Relaxed crystal structures

Cs4Zr3Se14 (C2/c), relaxed in r2SCAN+rVV10:
{"group": "C2/c", "cell": {"a": 22.663, "b": 8.845, "c": 14.326, "beta": 110.78}, "sites": [["Cs", "8f", 0.0611, 0.25, 0.1524], ["Cs", "8f", 0.2041, 0.3223, 0.6095], ["Zr", "4e", 0, 0.7434, 0.25], ["Zr", "8f", 0.1674, 0.2521, 0.9151], ["Se", "8f", 0.0412, 0.3361, 0.6007], ["Se", "8f", 0.0638, 0.0877, 0.9219], ["Se", "8f", 0.0808, 0.4827, 0.8702], ["Se", "8f", 0.1014, 0.1446, 0.7157], ["Se", "8f", 0.1464, 0.0532, 0.3945], ["Se", "8f", 0.175, 0.4827, 0.3349], ["Se", "8f", 0.2183, 0.2804, 0.1055]]}

K4Hf3Se14 (C2/c), relaxed in r2SCAN+rVV10:
{"group": "C2/c", "cell": {"a": 22.176, "b": 8.383, "c": 13.632, "beta": 110.24}, "sites": [["K", "8f", 0.07, 0.2537, 0.1514], ["K", "8f", 0.1996, 0.3236, 0.6065], ["Hf", "4e", 0, 0.7419, 0.25], ["Hf", "8f", 0.168, 0.2513, 0.9121], ["Se", "8f", 0.0391, 0.3425, 0.5896], ["Se", "8f", 0.0643, 0.0832, 0.9269], ["Se", "8f", 0.0819, 0.4955, 0.8674], ["Se", "8f", 0.1015, 0.1381, 0.708], ["Se", "8f", 0.1478, 0.0682, 0.395], ["Se", "8f", 0.1773, 0.4745, 0.3256], ["Se", "8f", 0.2174, 0.2908, 0.1095]]}

K4Ti3S14 (C2/c), relaxed in r2SCAN+rVV10:
{"group": "C2/c", "cell": {"a": 20.818, "b": 7.907, "c": 12.82, "beta": 111.7}, "sites": [["K", "8f", 0.0689, 0.2427, 0.1492], ["K", "8f", 0.2035, 0.3226, 0.613], ["Ti", "4e", 0, 0.7391, 0.25], ["Ti", "8f", 0.1674, 0.2523, 0.9157], ["S", "8f", 0.0404, 0.3457, 0.5999], ["S", "8f", 0.0684, 0.0809, 0.9215], ["S", "8f", 0.0853, 0.489, 0.8695], ["S", "8f", 0.0971, 0.1572, 0.7057], ["S", "8f", 0.1475, 0.0563, 0.4004], ["S", "8f", 0.1738, 0.4801, 0.3343], ["S", "8f", 0.2199, 0.2875, 0.1057]]}

K4Ti3S14 (C2/c), relaxed in r2SCANh:
{"group": "C2/c", "cell": {"a": 21.117, "b": 7.996, "c": 13.043, "beta": 112.54}, "sites": [["K", "8f", 0.0722, 0.2404, 0.1475], ["K", "8f", 0.2005, 0.3211, 0.6102], ["Ti", "4e", 0, 0.7363, 0.25], ["Ti", "8f", 0.1675, 0.2536, 0.9151], ["S", "8f", 0.0383, 0.3483, 0.6021], ["S", "8f", 0.0699, 0.0851, 0.9194], ["S", "8f", 0.0865, 0.4874, 0.8688], ["S", "8f", 0.0949, 0.1624, 0.7056], ["S", "8f", 0.1475, 0.0498, 0.3993], ["S", "8f", 0.1731, 0.4822, 0.3342], ["S", "8f", 0.221, 0.2909, 0.1026]]}

Na4Hf3Se14 (C2/c), relaxed in r2SCAN+rVV10:
{"group": "C2/c", "cell": {"a": 23.881, "b": 8.217, "c": 12.64, "beta": 115.59}, "sites": [["Na", "8f", 0.0749, 0.2276, 0.1716], ["Na", "8f", 0.1855, 0.3323, 0.6172], ["Hf", "4e", 0, 0.7361, 0.25], ["Hf", "8f", 0.1672, 0.2559, 0.918], ["Se", "8f", 0.0237, 0.3425, 0.5644], ["Se", "8f", 0.0752, 0.0966, 0.9496], ["Se", "8f", 0.0863, 0.507, 0.8711], ["Se", "8f", 0.0885, 0.137, 0.6955], ["Se", "8f", 0.1506, 0.0677, 0.4196], ["Se", "8f", 0.1675, 0.4662, 0.3091], ["Se", "8f", 0.2365, 0.3209, 0.1326]]}

Na4Zr3S14 (C2/c), relaxed in r2SCAN+rVV10:
{"group": "C2/c", "cell": {"a": 23.263, "b": 7.856, "c": 11.993, "beta": 115.76}, "sites": [["Na", "8f", 0.0733, 0.2143, 0.165], ["Na", "8f", 0.185, 0.3325, 0.6174], ["Zr", "4e", 0, 0.7316, 0.25], ["Zr", "8f", 0.1673, 0.2547, 0.9183], ["S", "8f", 0.0252, 0.3416, 0.5662], ["S", "8f", 0.0781, 0.0887, 0.9455], ["S", "8f", 0.0901, 0.5089, 0.8714], ["S", "8f", 0.0835, 0.1542, 0.6832], ["S", "8f", 0.1437, 0.0659, 0.4168], ["S", "8f", 0.1605, 0.4619, 0.3079], ["S", "8f", 0.2389, 0.3228, 0.1336]]}

K4Hf3Se14 (C2/c), relaxed in r2SCAN+rVV10:
{"group": "C2/c", "cell": {"a": 14.923, "b": 8.366, "c": 19.227, "beta": 102.21}, "sites": [["K", "8f", 0.1255, 0.7927, 0.7149], ["K", "8f", 0.1069, 0.6975, 0.0136], ["Hf", "4e", 0, 0.7071, 0.25], ["Hf", "8f", 0.1701, 0.2676, 0.9157], ["Se", "8f", 0.1381, 0.3823, 0.688], ["Se", "8f", 0.0055, 0.111, 0.8724], ["Se", "8f", 0.0647, 0.52, 0.8539], ["Se", "8f", 0.1687, 0.1706, 0.7763], ["Se", "8f", 0.1431, 0.952, 0.8897], ["Se", "8f", 0.2279, 0.5467, 0.8795], ["Se", "8f", 0.1493, 0.2999, 0.0437]]}

K4Hf3Se14 (C2/c), relaxed in r2SCAN+rVV10:
{"group": "C2/c", "cell": {"a": 18.287, "b": 8.39, "c": 16.617, "beta": 102.83}, "sites": [["K", "8f", 0.9656, 0.7483, 0.8822], ["K", "8f", 0.2675, 0.6732, 0.8847], ["Hf", "4e", 0, 0.7386, 0.25], ["Hf", "8f", 0.1617, 0.2553, 0.9231], ["Se", "8f", 0.9171, 0.3544, 0.8564], ["Se", "8f", 0.1305, 0.0863, 0.7771], ["Se", "8f", 0.1018, 0.4981, 0.8192], ["Se", "8f", 0.0108, 0.1523, 0.9063], ["Se", "8f", 0.1389, 0.9387, 0.9035], ["Se", "8f", 0.1134, 0.5336, 0.9647], ["Se", "8f", 0.2983, 0.294, 0.9141]]}

K4Zr3Se14 (C2/c), relaxed in r2SCAN+rVV10:
{"group": "C2/c", "cell": {"a": 18.421, "b": 8.405, "c": 16.614, "beta": 102.15}, "sites": [["K", "8f", 0.9658, 0.7462, 0.8826], ["K", "8f", 0.2665, 0.6722, 0.8824], ["Zr", "4e", 0, 0.742, 0.25], ["Zr", "8f", 0.1623, 0.2539, 0.9222], ["Se", "8f", 0.9177, 0.3507, 0.8585], ["Se", "8f", 0.1307, 0.0808, 0.7772], ["Se", "8f", 0.1022, 0.497, 0.8186], ["Se", "8f", 0.0102, 0.1499, 0.9069], ["Se", "8f", 0.1384, 0.9356, 0.9034], ["Se", "8f", 0.1124, 0.5332, 0.9634], ["Se", "8f", 0.299, 0.2937, 0.9135]]}

Rb4Zr3Se14 (C2/c), relaxed in r2SCAN+rVV10:
{"group": "C2/c", "cell": {"a": 19.633, "b": 8.529, "c": 16.064, "beta": 104.71}, "sites": [["Rb", "8f", 0.964, 0.7211, 0.8855], ["Rb", "8f", 0.2588, 0.6756, 0.8539], ["Zr", "4e", 0, 0.7712, 0.25], ["Zr", "8f", 0.1642, 0.2407, 0.9218], ["Se", "8f", 0.9296, 0.3093, 0.8685], ["Se", "8f", 0.1248, 0.0577, 0.774], ["Se", "8f", 0.0974, 0.4706, 0.8119], ["Se", "8f", 0.0244, 0.1197, 0.9128], ["Se", "8f", 0.1435, 0.9249, 0.9112], ["Se", "8f", 0.1184, 0.5138, 0.9629], ["Se", "8f", 0.2897, 0.2854, 0.9041]]}

K4Hf3Se14 (C2/c), relaxed in r2SCAN+rVV10:
{"group": "C2/c", "cell": {"a": 14.155, "b": 8.327, "c": 21.748, "beta": 109.01}, "sites": [["K", "8f", 0.896, 0.7267, 0.8177], ["K", "8f", 0.3683, 0.7169, 0.9587], ["Hf", "4e", 0, 0.7588, 0.25], ["Hf", "8f", 0.1615, 0.2413, 0.9187], ["Se", "8f", 0.8467, 0.3085, 0.7951], ["Se", "8f", 0.1744, 0.0812, 0.8106], ["Se", "8f", 0.1069, 0.4851, 0.831], ["Se", "8f", 0.9695, 0.108, 0.8535], ["Se", "8f", 0.1526, 0.9207, 0.8995], ["Se", "8f", 0.0608, 0.5017, 0.9271], ["Se", "8f", 0.3475, 0.3148, 0.9619]]}

Rb4Hf3Se14 (C2/c), relaxed in r2SCAN+rVV10:
{"group": "C2/c", "cell": {"a": 14.352, "b": 8.571, "c": 22.067, "beta": 110.26}, "sites": [["Rb", "8f", 0.8994, 0.7478, 0.8156], ["Rb", "8f", 0.3454, 0.6964, 0.9521], ["Hf", "4e", 0, 0.7363, 0.25], ["Hf", "8f", 0.1629, 0.2548, 0.9182], ["Se", "8f", 0.8502, 0.3355, 0.7936], ["Se", "8f", 0.1712, 0.1005, 0.8106], ["Se", "8f", 0.1151, 0.496, 0.8314], ["Se", "8f", 0.9701, 0.1381, 0.8524], ["Se", "8f", 0.145, 0.9432, 0.8951], ["Se", "8f", 0.0766, 0.5196, 0.928], ["Se", "8f", 0.3507, 0.2987, 0.9653]]}

Cs4Zr3Se14 (C2/c), relaxed in r2SCAN+rVV10:
{"group": "C2/c", "cell": {"a": 14.742, "b": 8.814, "c": 22.596, "beta": 111.02}, "sites": [["Cs", "8f", 0.899, 0.7497, 0.8116], ["Cs", "8f", 0.3489, 0.697, 0.9536], ["Zr", "4e", 0, 0.7383, 0.25], ["Zr", "8f", 0.1657, 0.2543, 0.9174], ["Se", "8f", 0.8554, 0.3326, 0.7939], ["Se", "8f", 0.1693, 0.0982, 0.8113], ["Se", "8f", 0.1178, 0.4885, 0.831], ["Se", "8f", 0.9728, 0.1423, 0.8513], ["Se", "8f", 0.1445, 0.9492, 0.894], ["Se", "8f", 0.0823, 0.5155, 0.9251], ["Se", "8f", 0.3509, 0.2917, 0.9677]]}

Rb4Zr3Se14 (C2/c), relaxed in r2SCAN+rVV10:
{"group": "C2/c", "cell": {"a": 14.347, "b": 8.562, "c": 22.256, "beta": 109.87}, "sites": [["Rb", "8f", 0.8985, 0.7455, 0.8152], ["Rb", "8f", 0.3498, 0.6994, 0.9539], ["Zr", "4e", 0, 0.7388, 0.25], ["Zr", "8f", 0.1639, 0.2533, 0.9179], ["Se", "8f", 0.8492, 0.3313, 0.794], ["Se", "8f", 0.1716, 0.0954, 0.8112], ["Se", "8f", 0.1157, 0.4961, 0.832], ["Se", "8f", 0.9682, 0.1352, 0.8515], ["Se", "8f", 0.1449, 0.9392, 0.8946], ["Se", "8f", 0.0742, 0.5189, 0.9265], ["Se", "8f", 0.3525, 0.2992, 0.9659]]}
